Relaxed structures from a DFT study of the aqueous equilibrium [Ti(C6H4O2)(OH)2(H2O)2] ⇌ [Ti(C6H4O2)(OH)3(H2O)]⁻ + H⁺; ligand, in any protonation state: catecholate

They can include metastable forms and fragments. Learned potentials proposed many of the starting structures.

A dissolved species (6 C, 10 H, 6 O and 1 Ti atoms, singlet), relaxed in B3LYP-D4 in a continuum of water:
23
pbc="F F F"
Ti 0.973 -1.283 -0.792
O 0.344 -0.508 0.906
C -0.685 0.349 0.812
C -1.28 1.043 1.868
C -2.361 1.898 1.594
C -2.834 2.058 0.287
C -2.237 1.366 -0.78
C -1.165 0.516 -0.511
O -0.483 -0.204 -1.425
H -0.904 0.913 2.886
H -2.834 2.443 2.415
H -3.675 2.728 0.09
H -2.595 1.485 -1.806
O 2.304 0.503 -0.675
O 2.633 -2.066 0.361
O 1.738 -1.46 -2.463
O 0.227 -2.961 -0.661
H 3.185 0.464 -1.081
H 2.424 0.904 0.201
H 2.433 -2.814 0.947
H 3.168 -1.445 0.884
H 2.081 -0.776 -3.057
H -0.458 -3.15 0

A dissolved species (6 C, 8 H, 5 O and 1 Ti atoms, singlet), relaxed in B3LYP-D4 in a continuum of water:
20
pbc="F F F"
Ti 0.26 -0.505 1.926
O 0.929 -1.177 0.254
C 0.527 -0.558 -0.881
C 0.939 -0.855 -2.178
C 0.405 -0.1 -3.237
C -0.519 0.922 -2.995
C -0.938 1.221 -1.686
C -0.408 0.475 -0.637
O -0.695 0.622 0.681
H 1.661 -1.655 -2.356
H 0.719 -0.318 -4.261
H -0.922 1.5 -3.831
H -1.659 2.017 -1.487
O 1.776 0.152 2.678
O -0.141 -2.091 2.723
O -1.138 0.478 3.24
H 2.363 0.805 2.261
H -0.853 -2.705 2.48
H -1.027 0.34 4.196
H -1.282 1.431 3.112

A dissolved species (6 C, 12 H, 7 O and 1 Ti atoms, singlet), relaxed in B3LYP-D4 in a continuum of water:
26
pbc="F F F"
Ti -2.231 0.565 0.186
O 1.388 1.241 0.03
C 1.636 -0.109 -0.087
C 2.93 -0.61 -0.222
C 3.146 -1.986 -0.341
C 2.056 -2.862 -0.324
C 0.759 -2.361 -0.19
C 0.522 -0.981 -0.069
O -0.725 -0.524 0.061
H 3.768 0.093 -0.233
H 4.164 -2.367 -0.446
H 2.212 -3.94 -0.416
H -0.104 -3.031 -0.175
O -0.94 1.851 -1.365
O -3.169 -0.167 -1.242
O -0.788 1.73 1.676
O -3.025 -0.272 1.642
O -3.221 2.135 0.291
H 2.217 1.747 0.027
H -1.186 2.788 -1.391
H -0.016 1.827 -1.039
H -2.88 -1.022 -1.599
H 0.1 1.707 1.26
H -1.01 2.668 1.774
H -2.726 -1.16 1.894
H -2.877 3.04 0.299

A dissolved species (6 C, 10 H, 6 O and 1 Ti atoms, singlet), relaxed in B3LYP-D4 in a continuum of water:
23
pbc="F F F"
Ti -1.77 0.14 0.28
O 0.028 0.657 0.908
C 1.031 -0.103 0.437
C 2.387 0.051 0.734
C 3.313 -0.839 0.164
C 2.891 -1.861 -0.693
C 1.529 -2.018 -1.002
C 0.608 -1.138 -0.435
O -0.727 -1.159 -0.643
H 2.709 0.851 1.405
H 4.376 -0.727 0.395
H 3.624 -2.545 -1.13
H 1.186 -2.81 -1.671
O -2.319 1.98 1.281
O -1.177 1.627 -1.348
O -2.332 -0.847 1.726
O -3.32 0.067 -0.715
H -1.576 2.535 1.572
H -2.919 2.57 0.794
H -0.444 2.21 -1.092
H -1.872 2.213 -1.689
H -3.531 0.448 -1.579
H -1.695 -1.302 2.299

A dissolved species (6 C, 10 H, 6 O and 1 Ti atoms, singlet), relaxed in B3LYP-D4 in a continuum of water:
23
pbc="F F F"
Ti 0.228 0.531 2.052
O 0.929 -0.656 -0.079
C 0.13 -0.196 -1.097
C 0.277 -0.56 -2.432
C -0.601 -0.03 -3.388
C -1.613 0.851 -2.995
C -1.756 1.211 -1.649
C -0.885 0.695 -0.679
O -0.983 1.012 0.622
H 1.075 -1.251 -2.715
H -0.488 -0.31 -4.438
H -2.298 1.265 -3.738
H -2.543 1.9 -1.331
O -0.51 1.137 3.404
O 1.658 1.701 1.673
O 1.753 -0.776 2.911
O -0.825 -1.429 2.101
H 1.652 -1.22 -0.395
H 1.855 2.414 2.297
H 1.657 -1.74 2.848
H 2.664 -0.572 2.644
H -0.859 -1.908 2.944
H -0.516 -2.07 1.439

A dissolved species with 12 outer waters (6 C, 34 H, 18 O and 1 Ti atoms, singlet), relaxed in B3LYP-D4 in a continuum of water:
59
pbc="F F F"
Ti -0.613 0.067 -0.532
O -0.645 0.508 1.455
C -1.384 1.594 1.768
C -1.468 2.172 3.034
C -2.295 3.293 3.22
C -3.024 3.824 2.151
C -2.94 3.246 0.873
C -2.118 2.135 0.686
O -1.938 1.491 -0.489
H -0.895 1.747 3.862
H -2.366 3.75 4.21
H -3.664 4.696 2.306
H -3.504 3.653 0.03
O 0.895 1.756 -0.429
O 1.142 -0.987 -0.07
O -0.304 0.147 -2.36
O -1.604 -1.416 -0.527
H 1.254 2.011 -1.315
H 1.656 1.603 0.151
H 1.172 -1.964 -0.31
H 1.553 -0.832 0.817
H 0.259 0.838 -2.774
H -1.819 -2.139 0.14
O -2.591 2.83 -2.753
H -3.373 3.359 -2.537
H -2.376 2.339 -1.919
O 1.243 -3.414 -1.037
H 0.796 -3.152 -1.883
H 2.203 -3.479 -1.266
O 1.335 2.285 -3.024
H 0.771 3.062 -3.286
H 2.139 2.32 -3.562
O -0.426 4.242 -3.589
H -1.246 3.788 -3.26
H -0.317 5.015 -3.015
O -1.34 -1.544 3.22
H -0.491 -1.791 3.65
H -1.094 -0.822 2.598
O 1.216 -2.026 4.288
H 1.596 -2.866 3.989
H 1.557 -1.352 3.654
O -2.102 -3.283 1.263
H -1.39 -3.951 1.116
H -1.816 -2.753 2.049
O 1.781 -0.111 2.398
H 2.404 0.627 2.474
H 0.891 0.291 2.218
O 3.25 -0.501 -1.927
H 2.499 -0.515 -1.295
H 3.871 0.146 -1.561
O -0.097 -5.089 0.654
H 0.444 -4.539 0.036
H 0.494 -5.29 1.395
O 0.044 -2.42 -3.284
H 0.64 -2.408 -4.047
H -0.065 -1.47 -3.026
O 3.885 -3.183 -1.762
H 4.526 -3.338 -1.052
H 3.79 -2.2 -1.814

A dissolved species with 12 outer waters (6 C, 34 H, 18 O and 1 Ti atoms, singlet), relaxed in B3LYP-D4 in a continuum of water:
59
pbc="F F F"
Ti -0.058 0.212 -0.2
O -0.663 1.025 1.516
C -1.542 2.037 1.402
C -2.068 2.784 2.458
C -2.987 3.809 2.176
C -3.37 4.083 0.859
C -2.843 3.335 -0.208
C -1.932 2.317 0.071
O -1.341 1.524 -0.849
H -1.765 2.564 3.484
H -3.403 4.397 2.998
H -4.085 4.883 0.652
H -3.134 3.538 -1.241
O 1.399 1.919 -0.065
O 1.412 -0.768 0.972
O 0.672 -0.032 -1.883
O -1.068 -1.313 -0.136
H 1.863 2.096 -0.916
H 2.08 1.836 0.637
H 1.852 -1.572 0.559
H 2.124 -0.193 1.356
H 1.187 0.677 -2.331
H -1.553 -1.564 0.701
O 2.167 2.154 -2.659
H 3.036 2.143 -3.087
H 1.616 2.828 -3.138
O 0.309 -1.739 3.389
H 0.728 -1.496 2.534
H 0.765 -2.544 3.678
O 2.446 -2.92 -0.151
H 3.334 -3.213 0.104
H 2.481 -2.702 -1.125
O 0.824 1.051 3.807
H 0.249 1.106 3.003
H 0.769 0.1 4.026
O 2.912 1.144 2.101
H 3.814 1.132 2.453
H 2.289 1.181 2.876
O -1.662 2.123 -3.463
H -1.567 1.875 -2.507
H -1.468 1.308 -3.95
O 0.412 3.864 -3.787
H -0.374 3.259 -3.736
H 0.528 4.052 -4.731
O 0.166 -4.074 -3.266
H 0.458 -4.971 -3.487
H -0.027 -4.097 -2.296
O 2.163 -2.197 -2.712
H 1.603 -1.423 -2.46
H 1.517 -2.871 -3.025
O -1.923 -4.824 1.357
H -1.462 -5.375 2.007
H -1.235 -4.585 0.687
O -0.182 -3.854 -0.544
H 0.758 -3.778 -0.278
H -0.507 -2.92 -0.475
O -2.177 -2.167 2.169
H -1.366 -2.034 2.711
H -2.17 -3.131 1.963

A dissolved species (6 C, 7 H, 5 O and 1 Ti atoms, charge -1, singlet), relaxed in B3LYP-D4 in a continuum of water:
19
pbc="F F F"
Ti -1.027 -1.156 -1.694
O 0.543 0.001 -1.306
C 0.703 0.457 -0.054
C 1.741 1.271 0.406
C 1.754 1.655 1.759
C 0.745 1.23 2.631
C -0.302 0.412 2.172
C -0.32 0.029 0.83
O -1.248 -0.749 0.24
H 2.525 1.597 -0.282
H 2.562 2.291 2.129
H 0.768 1.535 3.681
H -1.094 0.075 2.846
O 0.047 -2.539 -2.335
O -2.597 -2.142 -1.512
O -1.607 -0.04 -3.071
H 1.003 -2.4 -2.411
H -3.127 -2.255 -0.71
H -1.069 0.727 -3.321

A dissolved species (6 C, 7 H, 5 O and 1 Ti atoms, charge -1, singlet), relaxed in B3LYP-D4 in a continuum of water:
19
pbc="F F F"
Ti 1.398 -2.277 -0.327
O -1.537 -0.933 0.905
C -1.136 0.307 0.511
C -1.994 1.383 0.765
C -1.651 2.685 0.39
C -0.431 2.923 -0.252
C 0.433 1.856 -0.51
C 0.105 0.542 -0.138
O 0.965 -0.455 -0.404
H -2.943 1.177 1.267
H -2.338 3.508 0.6
H -0.149 3.935 -0.552
H 1.391 2.019 -1.009
O 0.102 -3.036 0.436
O 2.989 -2.501 0.645
O 1.639 -2.934 -2.069
H 1.034 -3.586 -2.453
H 3.006 -2.961 1.497
H -0.884 -1.653 0.698

A dissolved species (6 C, 9 H, 6 O and 1 Ti atoms, charge -1, singlet), relaxed in B3LYP-D4 in a continuum of water:
22
pbc="F F F"
Ti 2.124 -0.62 0.87
O 0.741 -0.627 -0.467
C -0.52 -0.214 -0.65
C -1.58 -1.131 -0.733
C -2.894 -0.7 -0.947
C -3.162 0.666 -1.079
C -2.119 1.594 -0.987
C -0.804 1.174 -0.766
O 0.183 2.107 -0.687
H -1.347 -2.195 -0.637
H -3.703 -1.432 -1.011
H -4.183 1.016 -1.249
H -2.313 2.666 -1.08
O 2.469 1.174 0.271
O 0.771 -0.988 2.15
O 3.082 -2.013 0.081
O 3.348 -0.441 2.296
H 1.047 1.728 -0.354
H 3.055 1.71 0.824
H -0.116 -1.122 1.779
H 2.736 -2.412 -0.732
H 3.187 0.061 3.107

A dissolved species (6 C, 7 H, 5 O and 1 Ti atoms, charge -1, singlet), relaxed in B3LYP-D4 in a continuum of water:
19
pbc="F F F"
Ti -0.063 -2.187 0.433
O 0.86 -0.874 -0.732
C 0.529 0.423 -0.623
C 1.082 1.484 -1.344
C 0.614 2.787 -1.099
C -0.389 3.019 -0.152
C -0.95 1.953 0.575
C -0.487 0.658 0.338
O -0.917 -0.461 0.951
H 1.865 1.293 -2.082
H 1.042 3.625 -1.656
H -0.743 4.037 0.029
H -1.734 2.126 1.317
O 1.523 -2.653 1.293
O -0.411 -3.311 -1.017
O -1.314 -2.961 1.575
H 1.493 -3.367 1.95
H -1.947 -2.492 2.138
H -0.054 -3.099 -1.893

A dissolved species (6 C, 9 H, 6 O and 1 Ti atoms, charge -1, singlet), relaxed in B3LYP-D4 in a continuum of water:
22
pbc="F F F"
Ti 0.9 0.446 -1.768
O -0.827 0.715 -0.763
C -1.001 -0.044 0.326
C -2.119 -0.024 1.165
C -2.163 -0.885 2.276
C -1.099 -1.752 2.546
C 0.031 -1.775 1.71
C 0.079 -0.924 0.604
O 1.09 -0.837 -0.274
H -2.946 0.658 0.948
H -3.038 -0.873 2.932
H -1.142 -2.418 3.412
H 0.869 -2.449 1.911
O 0.404 -0.831 -3.047
O 0.375 1.948 -2.782
O 1.594 2.002 -0.118
O 2.755 0.449 -2.105
H 0.417 -1.758 -2.766
H -0.433 2.434 -2.567
H 2.053 2.766 -0.501
H 0.809 2.376 0.314
H 3.393 0.775 -1.453

A dissolved species (6 C, 9 H, 6 O and 1 Ti atoms, charge -1, singlet), relaxed in B3LYP-D4 in a continuum of water:
22
pbc="F F F"
Ti 1.577 1.256 -1.101
O -0.142 0.431 -0.933
C -0.836 -0.379 -0.122
C -1.202 -1.673 -0.529
C -1.94 -2.512 0.312
C -2.322 -2.061 1.58
C -1.958 -0.777 2.003
C -1.216 0.067 1.171
O -0.891 1.312 1.616
H -0.899 -2.002 -1.527
H -2.216 -3.514 -0.025
H -2.901 -2.705 2.245
H -2.245 -0.412 2.993
O 3.325 1.987 -0.938
O 1.315 1.638 -2.908
O 2.358 -0.42 -0.657
O 0.944 2.567 0.152
H 4.094 1.399 -0.958
H 2.028 2.089 -3.386
H 1.731 -1.158 -0.616
H 1.623 3.095 0.598
H -0.226 1.772 1.029

A dissolved species (6 C, 9 H, 6 O and 1 Ti atoms, charge -1, singlet), relaxed in B3LYP-D4 in a continuum of water:
22
pbc="F F F"
Ti 1.951 0.187 -0.235
O 0.271 1.031 -0.84
C -0.855 0.721 -0.179
C -2.133 1.197 -0.481
C -3.224 0.782 0.304
C -3.033 -0.1 1.372
C -1.749 -0.586 1.679
C -0.658 -0.175 0.906
O 0.613 -0.552 1.085
H -2.27 1.886 -1.319
H -4.226 1.153 0.072
H -3.886 -0.419 1.976
H -1.592 -1.276 2.512
O 2.852 0.592 -1.846
O 1.092 -1.61 -1.529
O 3.122 -1.131 0.438
O 2.557 1.666 0.737
H 2.641 0.136 -2.673
H 1.782 -2.095 -2.008
H 0.486 -1.291 -2.216
H 2.811 -1.735 1.127
H 3.447 1.619 1.119

A dissolved species (6 C, 9 H, 6 O and 1 Ti atoms, charge -1, singlet), relaxed in B3LYP-D4 in a continuum of water:
22
pbc="F F F"
Ti -2.157 0.897 0.443
O -0.546 0.715 -0.594
C 0.661 0.138 -0.533
C 1.828 0.908 -0.391
C 3.09 0.305 -0.35
C 3.198 -1.085 -0.449
C 2.045 -1.868 -0.58
C 0.778 -1.276 -0.615
O -0.317 -2.071 -0.748
H 1.721 1.993 -0.324
H 3.984 0.924 -0.242
H 4.179 -1.568 -0.422
H 2.113 -2.956 -0.652
O -2.741 2.402 -0.493
O -1.052 1.081 1.974
O -3.659 0.894 1.587
O -2.606 -0.842 -0.245
H -0.099 1.094 1.794
H -1.174 -1.579 -0.584
H -3.73 0.408 2.421
H -2.167 2.776 -1.179
H -3.349 -1.293 0.182

A dissolved species (6 C, 7 H, 5 O and 1 Ti atoms, charge -1, singlet), relaxed in B3LYP-D4 in a continuum of water:
19
pbc="F F F"
Ti -0.559 -1.875 -1.866
O 2.037 -0.704 0.077
C 1.205 0.225 0.622
C 1.732 1.08 1.599
C 0.942 2.062 2.202
C -0.399 2.2 1.829
C -0.936 1.354 0.856
C -0.156 0.362 0.24
O -0.712 -0.43 -0.695
H 2.782 0.957 1.877
H 1.378 2.716 2.961
H -1.029 2.964 2.292
H -1.98 1.443 0.549
O -1.72 -3.265 -1.355
O -0.836 -1.319 -3.642
O 1.027 -2.442 -1.735
H -1.701 -0.941 -3.867
H -2.673 -3.082 -1.36
H 1.6 -1.304 -0.585

A dissolved species with 12 outer waters (6 C, 33 H, 18 O and 1 Ti atoms, charge -1, singlet), relaxed in B3LYP-D4 in a continuum of water:
58
pbc="F F F"
Ti -0.104 0.35 -0.712
O -1.556 0.574 0.723
C -1.515 -0.301 1.747
C -2.451 -0.365 2.782
C -2.289 -1.325 3.795
C -1.201 -2.204 3.773
C -0.256 -2.14 2.736
C -0.416 -1.191 1.725
O 0.421 -1.026 0.682
H -3.295 0.329 2.79
H -3.02 -1.38 4.606
H -1.082 -2.947 4.566
H 0.6 -2.819 2.708
O -1.062 -0.876 -1.745
O -0.74 1.878 -1.584
O 0.973 1.78 0.701
O 1.551 0.154 -1.546
H -1.133 -1.821 -1.472
H -1.438 2.506 -1.296
H 1.675 2.341 0.291
H 0.314 2.41 1.065
H 2.437 0.372 -1.17
O 3.691 -3.384 1.245
H 2.914 -3.463 0.637
H 4.467 -3.494 0.675
O 3.009 -0.692 1.679
H 3.352 -1.609 1.585
H 2.089 -0.754 1.332
O 1.427 -3.325 -0.314
H 1.104 -2.478 0.092
H 1.722 -3.042 -1.213
O -1.323 3.127 1.629
H -1.728 3.634 0.901
H -1.558 2.198 1.389
O -2.794 3.616 -0.78
H -3.388 2.83 -0.655
H -3.198 4.151 -1.479
O 4.024 0.729 -0.446
H 3.741 0.289 0.393
H 3.792 1.675 -0.349
O 2.885 3.295 -0.556
H 2.34 3.43 -1.376
H 3.051 4.176 -0.19
O -3.995 1.225 -0.318
H -3.156 0.955 0.131
H -3.937 0.765 -1.188
O 1.232 3.36 -2.698
H 0.85 4.219 -2.929
H 0.478 2.831 -2.319
O 2.114 -2.198 -2.744
H 1.876 -1.306 -2.372
H 1.434 -2.38 -3.41
O -3.448 -0.076 -2.717
H -3.962 -0.874 -2.91
H -2.566 -0.407 -2.396
O -1.257 -3.549 -0.985
H -1.392 -4.118 -1.757
H -0.304 -3.654 -0.754

A dissolved species with 12 outer waters (6 C, 33 H, 18 O and 1 Ti atoms, charge -1, singlet), relaxed in B3LYP-D4 in a continuum of water:
58
pbc="F F F"
Ti 0.339 -0.169 -0.692
O -1.499 0.069 0.157
C -1.703 -0.565 1.329
C -2.884 -0.529 2.071
C -2.938 -1.212 3.301
C -1.825 -1.918 3.769
C -0.637 -1.96 3.019
C -0.58 -1.285 1.798
O 0.484 -1.238 0.982
H -3.746 0.026 1.694
H -3.858 -1.188 3.89
H -1.875 -2.443 4.726
H 0.238 -2.508 3.377
O -0.07 -1.54 -1.852
O -0.085 1.24 -1.871
O 0.84 1.657 0.772
O 2.225 -0.216 -0.84
H 0.51 -2.344 -1.875
H -0.447 2.077 -1.545
H 1.563 2.156 0.327
H 0.061 2.256 0.793
H 2.795 -0.493 -0.084
O -1.734 2.716 0.646
H -2.151 3.115 -0.15
H -1.772 1.747 0.448
O -2.097 -1.061 -3.67
H -1.399 -1.341 -3.03
H -1.67 -0.309 -4.137
O -2.912 3.168 -1.854
H -3.753 3.643 -1.918
H -3.154 2.207 -1.89
O 2.265 -3.259 0.875
H 3.058 -2.706 1.013
H 1.543 -2.586 0.963
O -3.442 0.468 -1.73
H -3.065 -0.058 -2.474
H -2.807 0.297 -0.994
O 3.307 -1.55 -2.934
H 2.949 -0.998 -2.189
H 4.265 -1.575 -2.791
O -2.049 2.396 3.407
H -1.996 2.622 2.453
H -2.242 1.445 3.402
O 2.979 2.422 -0.807
H 3.834 2.498 -0.357
H 2.85 1.453 -0.952
O 3.822 -0.898 1.33
H 3.324 -0.352 1.99
H 4.713 -0.52 1.295
O 2.191 0.598 2.949
H 1.641 1.019 2.247
H 2.603 1.337 3.422
O -0.617 1.168 -4.519
H -0.39 1.24 -3.555
H -1.154 1.952 -4.707
O 1.755 -3.605 -1.846
H 2.405 -3.018 -2.292
H 1.995 -3.547 -0.89

A dissolved species with 12 outer waters (6 C, 31 H, 17 O and 1 Ti atoms, charge -1, singlet), relaxed in B3LYP-D4 in a continuum of water:
55
pbc="F F F"
Ti -1.063 -0.049 -0.608
O 0.519 0.918 -1.513
C 0.397 2.25 -1.68
C 1.277 3.07 -2.389
C 1.017 4.449 -2.457
C -0.103 4.996 -1.821
C -0.991 4.175 -1.105
C -0.736 2.806 -1.042
O -1.498 1.897 -0.386
H 2.15 2.633 -2.88
H 1.699 5.097 -3.013
H -0.293 6.071 -1.88
H -1.869 4.59 -0.605
O 0.163 -0.994 0.45
O -1.443 -1.049 -2.12
O -2.577 -0.427 0.324
H -0.223 -1.793 0.896
H -2.806 -0.102 1.233
H -0.704 -1.162 -2.761
O 2.984 0.886 -0.197
H 2.656 0.829 0.726
H 2.156 0.818 -0.727
O -2.863 0.384 2.907
H -2.098 1.006 2.854
H -2.483 -0.462 3.241
O 1.127 -1.034 -3.361
H 1.067 -0.206 -2.831
H 1.442 -1.686 -2.698
O 1.516 0.545 2.178
H 1.832 0.041 2.943
H 1.022 -0.105 1.608
O -0.918 -3.331 1.365
H -1.446 -3.445 0.537
H -0.11 -3.882 1.228
O 4.336 -1.387 -0.786
H 4.835 -1.664 -0.003
H 3.908 -0.526 -0.531
O -0.772 2.149 2.389
H 0.066 1.634 2.412
H -1.021 2.147 1.442
O 1.869 -2.573 -1.075
H 1.304 -1.95 -0.558
H 2.788 -2.231 -0.957
O 1.39 -4.667 0.645
H 1.658 -3.956 0.008
H 2.096 -4.69 1.309
O -1.816 -2.075 3.654
H -1.049 -2.002 4.241
H -1.479 -2.543 2.853
O -2.246 -3.501 -1.056
H -1.898 -4.221 -1.603
H -1.964 -2.672 -1.513
O -3.862 2.629 0.824
H -3.024 2.396 0.358
H -3.918 1.971 1.534

A dissolved species with 12 outer waters (6 C, 31 H, 17 O and 1 Ti atoms, charge -1, singlet), relaxed in B3LYP-D4 in a continuum of water:
55
pbc="F F F"
Ti -0.13 0.294 -0.601
O 1.308 1.472 -1.343
C 1.126 2.806 -1.333
C 2.013 3.764 -1.824
C 1.659 5.122 -1.733
C 0.441 5.505 -1.162
C -0.456 4.541 -0.667
C -0.108 3.194 -0.755
O -0.853 2.151 -0.329
H 2.961 3.454 -2.268
H 2.345 5.882 -2.115
H 0.178 6.564 -1.097
H -1.409 4.832 -0.22
O 1.099 -0.5 0.569
O -0.363 -0.707 -2.112
O -1.681 -0.262 0.283
H 0.844 -1.382 0.948
H -1.914 0.144 1.142
H 0.146 -0.629 -2.965
O -2.305 0.896 2.877
H -2.863 1.476 2.31
H -2.785 0.067 3.079
O -0.11 -1.9 4.022
H 0.219 -2.418 3.259
H 0.139 -0.974 3.79
O -2.8 -1.844 3.436
H -3.321 -2.222 4.16
H -1.854 -1.896 3.732
O 0.444 0.675 3.082
H -0.517 0.844 2.956
H 0.753 0.363 2.204
O 3.205 -1.769 -0.761
H 2.74 -2.624 -0.89
H 2.543 -1.231 -0.267
O -3.195 2.655 0.961
H -2.36 2.486 0.448
H -3.91 2.374 0.371
O 3.209 0.154 -2.766
H 2.592 0.741 -2.261
H 3.307 -0.617 -2.159
O 1.604 -4.076 -0.827
H 1.839 -4.988 -1.05
H 0.723 -3.904 -1.254
O -2.198 -2.83 0.847
H -2.556 -2.72 1.754
H -2.05 -1.889 0.559
O -0.856 -3.389 -1.757
H -0.719 -2.419 -1.896
H -1.398 -3.438 -0.948
O 0.472 -3.017 1.509
H 0.955 -3.532 0.827
H -0.48 -3.066 1.246
O 1.118 -0.51 -4.358
H 1.969 -0.324 -3.878
H 1.241 -1.376 -4.775
